Relaxed point defects in Ca6PbO8 (Fm-3m)

Each is one defect in a periodic cell, named by the atoms that it adds and removes. Nearby atoms may have rearranged, and its site needn't be the most stable one. Unless it was free, the lattice is the bulk crystal's, which may come from another functional.

One O vacancy (Ca36O47Pb6), relaxed in r2SCAN:
89
Lattice="9.5895 -4.7948 4.7948 19.1791 0 0 14.3843 -4.7948 19.1791" pbc="T T T"
O 7.37 -0.001 0.001
Pb 9.578 -0.001 0.001
O 11.8 0 0
Ca 4.785 -2.392 2.392
O 7.182 -2.39 2.39
Ca 9.575 -2.405 2.405
O 11.974 -2.413 2.413
Ca 14.375 -2.403 2.403
O 16.773 -2.404 2.404
Ca 19.165 -2.389 2.389
O 21.563 -2.382 2.382
Pb 9.858 -4.794 4.794
O 26.804 -4.794 4.794
O 19.18 -2.606 4.802
Ca 7.26 -2.414 4.788
O 9.597 -2.438 4.793
Ca 16.777 -2.402 4.788
Ca 21.578 -2.419 4.812
Ca 11.896 -2.192 4.793
O 14.34 -2.203 4.789
O 23.974 -2.204 4.792
O 19.18 -4.788 6.985
Ca 16.776 -4.8 7.191
Ca 21.58 -4.777 7.171
Ca 26.44 -4.802 7.171
O 28.777 -4.795 7.15
O 7.196 -2.399 7.19
Ca 9.583 -2.403 7.178
O 11.976 -2.416 7.175
Ca 14.361 -2.419 7.174
O 16.774 -2.405 7.185
Ca 19.178 -2.4 7.197
O 21.579 -2.398 7.189
Ca 23.994 -2.401 7.184
Ca 11.895 -4.797 7.394
O 14.338 -4.799 7.39
O 23.977 -4.799 7.382
O 12.18 -4.798 9.638
Pb 14.396 -4.805 9.597
O 16.583 -4.794 9.578
Pb 23.988 -4.791 9.576
O 26.182 -4.807 9.591
O 21.774 -4.745 9.586
O 14.373 -2.607 9.587
O 23.993 -2.602 9.578
Ca 16.78 -2.408 9.586
Ca 26.389 -2.429 9.563
O 14.392 -4.796 11.79
O 23.975 -4.808 11.769
Ca 11.985 -4.791 11.998
Ca 16.8 -4.797 11.968
Ca 21.595 -4.768 12.019
Ca 26.369 -4.822 11.964
O 19.199 -4.783 12.191
O 28.758 -4.792 12.197
O 16.979 -4.792 14.334
Ca 21.574 -7.169 14.411
Ca 31.184 -7.174 14.387
O 19.18 -6.974 14.398
O 28.776 -6.996 14.385
Pb 19.193 -4.781 14.38
O 21.388 -4.796 14.396
O 26.565 -4.843 14.388
Pb 28.78 -4.802 14.395
O 30.967 -4.783 14.383
Ca 16.691 -4.793 16.576
O 19.135 -4.789 16.587
O 28.769 -4.792 16.588
Ca 19.156 -7.174 16.803
O 21.569 -7.185 16.789
Ca 23.972 -7.197 16.785
O 26.374 -7.189 16.782
Ca 28.789 -7.184 16.785
O 31.17 -7.19 16.784
Ca 33.557 -7.178 16.787
O 35.95 -7.175 16.8
O 14.392 -4.793 16.822
Ca 21.572 -4.788 16.787
Ca 26.373 -4.812 16.804
Ca 31.234 -4.788 16.798
O 23.974 -4.802 16.99
O 19.133 -7.39 19.183
O 28.772 -7.382 19.183
Ca 35.869 -7.394 19.181
Ca 21.571 -7.191 19.184
Ca 26.375 -7.171 19.161
Ca 31.235 -7.171 19.186
O 33.571 -7.15 19.179
O 23.975 -6.985 19.173
